Relaxed structures: Fm-3m HfO2(110) on Pca21 ZrO2(110)

2 cells of HfO2(110) on 1 of ZrO2(110), with [001] along [001]; the film is strained by +2.6% and +0.9% in the plane and −1.7% along its normal. The learned potential PET-MAD placed the film on the substrate, for up to three pairs of terminations. DFT then relaxed up to 6 Å on each side of the interface, with the rest of the substrate held and the rest of the film rigid, and the same atoms of each slab alone.

The strained slab of Fm-3m HfO2(110) alone (22 Hf and 44 O atoms), relaxed in r2SCAN+rVV10:
66
Lattice="5.0854 0 0 0 7.3101 0 0 0 32" pbc="T T F"
O 1.015 0.721 7.087
O 3.416 0.718 7.127
O 1.015 4.374 7.088
O 3.416 4.376 7.126
Hf 2.126 2.547 7.393
Hf 2.128 6.202 7.393
Hf 4.723 0.72 8.661
Hf 4.723 4.375 8.661
O 0.798 2.548 8.911
O 3.394 2.547 8.919
O 0.798 6.203 8.909
O 3.394 6.202 8.92
O 4.045 0.72 10.672
O 4.044 4.374 10.672
O 1.54 0.72 10.821
Hf 2.51 2.548 10.836
O 1.538 4.375 10.821
Hf 2.51 6.203 10.836
Hf 5.026 0.721 12.498
O 1.198 2.547 12.499
O 3.769 2.548 12.498
Hf 5.026 4.376 12.498
O 1.198 6.202 12.499
O 3.769 6.203 12.498
O 1.226 0.72 14.249
O 3.74 0.719 14.249
Hf 2.483 2.548 14.249
O 1.226 4.375 14.249
O 3.74 4.375 14.249
Hf 2.483 6.203 14.249
Hf 5.026 0.721 16
O 1.198 2.547 16
O 3.769 2.548 16
Hf 5.026 4.376 16
O 1.198 6.202 16
O 3.769 6.203 16
O 1.226 0.72 17.751
O 3.74 0.719 17.751
Hf 2.483 2.548 17.751
O 1.226 4.375 17.751
O 3.74 4.375 17.751
Hf 2.483 6.203 17.751
Hf 5.026 0.721 19.502
O 1.198 2.547 19.502
O 3.769 2.548 19.502
Hf 5.026 4.376 19.502
O 1.198 6.202 19.502
O 3.769 6.203 19.502
O 1.546 0.718 21.181
Hf 2.511 2.543 21.153
O 1.546 4.373 21.181
Hf 2.511 6.198 21.153
O 4.051 0.725 21.339
O 4.051 4.38 21.339
O 0.76 2.547 23.121
O 3.355 2.551 23.082
O 0.76 6.202 23.121
O 3.355 6.206 23.082
Hf 4.706 0.72 23.353
Hf 4.706 4.375 23.353
Hf 2.112 2.549 24.625
Hf 2.112 6.204 24.625
O 1.012 0.72 24.936
O 3.411 0.722 24.892
O 1.012 4.376 24.936
O 3.411 4.377 24.892

The interface (22 Hf, 84 O and 20 Zr atoms), relaxed in r2SCAN+rVV10:
126
Lattice="5.0854 0 0 0 7.3101 0 0 0 50.4" pbc="T T F"
O 3.441 0.464 7.143
O 1.215 3.359 7.11
O 3.852 3.262 7.318
Zr 5.019 1.582 7.591
Zr 0.037 4.946 7.559
O 0.856 6.869 7.652
O 3.312 5.369 8.472
Zr 2.553 3.383 8.895
Zr 2.57 7.21 8.908
O 1.28 1.692 9.22
O 3.845 1.618 9.34
O 0.772 4.556 9.332
O 1.264 6.861 10.713
O 3.262 3.972 10.762
O 3.811 6.755 10.876
Zr 0.03 1.262 11.027
Zr 5.068 5.088 11.171
O 0.712 3.098 11.627
O 3.252 1.59 12.079
Zr 2.551 6.93 12.591
Zr 2.551 3.395 12.716
O 1.272 5.247 12.842
O 0.709 0.697 12.937
O 3.814 5.114 12.97
O 3.252 0.184 14.42
O 1.272 3.077 14.387
O 3.814 2.944 14.515
Zr 0.008 4.796 14.642
Zr 0.008 1.261 14.766
O 0.709 6.601 15.279
O 3.252 5.098 15.731
Zr 2.551 3.129 16.243
Zr 2.551 6.904 16.368
O 1.272 1.446 16.494
O 3.814 1.312 16.622
O 0.709 4.205 16.589
O 1.272 6.585 18.039
O 3.252 3.693 18.072
O 3.814 6.452 18.167
Zr 0.008 0.994 18.294
Zr 0.008 4.769 18.419
O 0.709 2.799 18.931
O 3.263 1.297 19.395
Zr 2.553 6.636 19.902
Zr 2.549 3.099 20.021
O 1.272 4.958 20.135
O 0.72 0.41 20.237
O 3.808 4.814 20.279
O 1.266 2.793 21.676
O 3.271 7.181 21.731
O 3.809 2.651 21.845
Zr 0.019 4.51 21.942
Zr 0.006 0.958 22.061
O 0.746 6.313 22.555
O 3.325 4.811 23.114
Zr 2.543 2.835 23.555
Zr 2.552 6.598 23.698
O 1.284 1.154 23.756
O 0.778 3.992 23.858
O 3.827 0.981 23.96
O 3.331 3.243 25.376
O 1.255 6.349 25.371
Hf 0.066 0.731 25.574
O 3.796 6.202 25.554
Hf 5.057 4.469 25.669
O 0.806 2.574 26.03
O 3.755 0.992 27.09
Hf 2.507 2.709 27.296
O 1.289 4.661 27.276
Hf 2.557 6.324 27.304
O 1.266 0.62 27.418
O 3.81 4.419 27.487
O 1.184 2.72 29.021
O 3.792 6.441 28.997
Hf 5.072 0.868 29.099
O 3.73 2.543 29.113
Hf 0.04 4.526 29.115
O 1.226 6.251 29.202
O 1.303 0.826 30.853
O 3.818 0.825 30.854
Hf 2.56 2.654 30.853
O 1.303 4.481 30.853
O 3.818 4.48 30.854
Hf 2.56 6.309 30.853
Hf 0.018 0.826 32.604
O 1.275 2.653 32.604
O 3.846 2.653 32.604
Hf 0.018 4.482 32.604
O 1.275 6.308 32.604
O 3.846 6.308 32.604
O 1.303 0.826 34.355
O 3.818 0.825 34.355
Hf 2.56 2.654 34.355
O 1.303 4.481 34.355
O 3.818 4.48 34.355
Hf 2.56 6.309 34.355
Hf 0.018 0.826 36.106
O 1.275 2.653 36.106
O 3.846 2.653 36.106
Hf 0.018 4.482 36.106
O 1.275 6.308 36.106
O 3.846 6.308 36.106
O 1.303 0.826 37.856
O 3.818 0.825 37.857
Hf 2.56 2.654 37.857
O 1.303 4.481 37.856
O 3.818 4.48 37.857
Hf 2.56 6.309 37.857
Hf 0.045 0.821 39.508
O 4.166 2.651 39.536
Hf 0.045 4.476 39.508
O 4.166 6.306 39.536
O 1.585 2.658 39.694
O 1.585 6.313 39.694
O 0.889 0.829 41.437
O 0.889 4.484 41.437
O 3.381 0.825 41.476
O 3.381 4.48 41.476
Hf 2.241 2.653 41.708
Hf 2.241 6.308 41.708
Hf 4.733 0.827 42.98
Hf 4.733 4.482 42.98
O 0.946 2.656 43.247
O 0.946 6.311 43.247
O 3.632 2.654 43.291
O 3.632 6.309 43.291
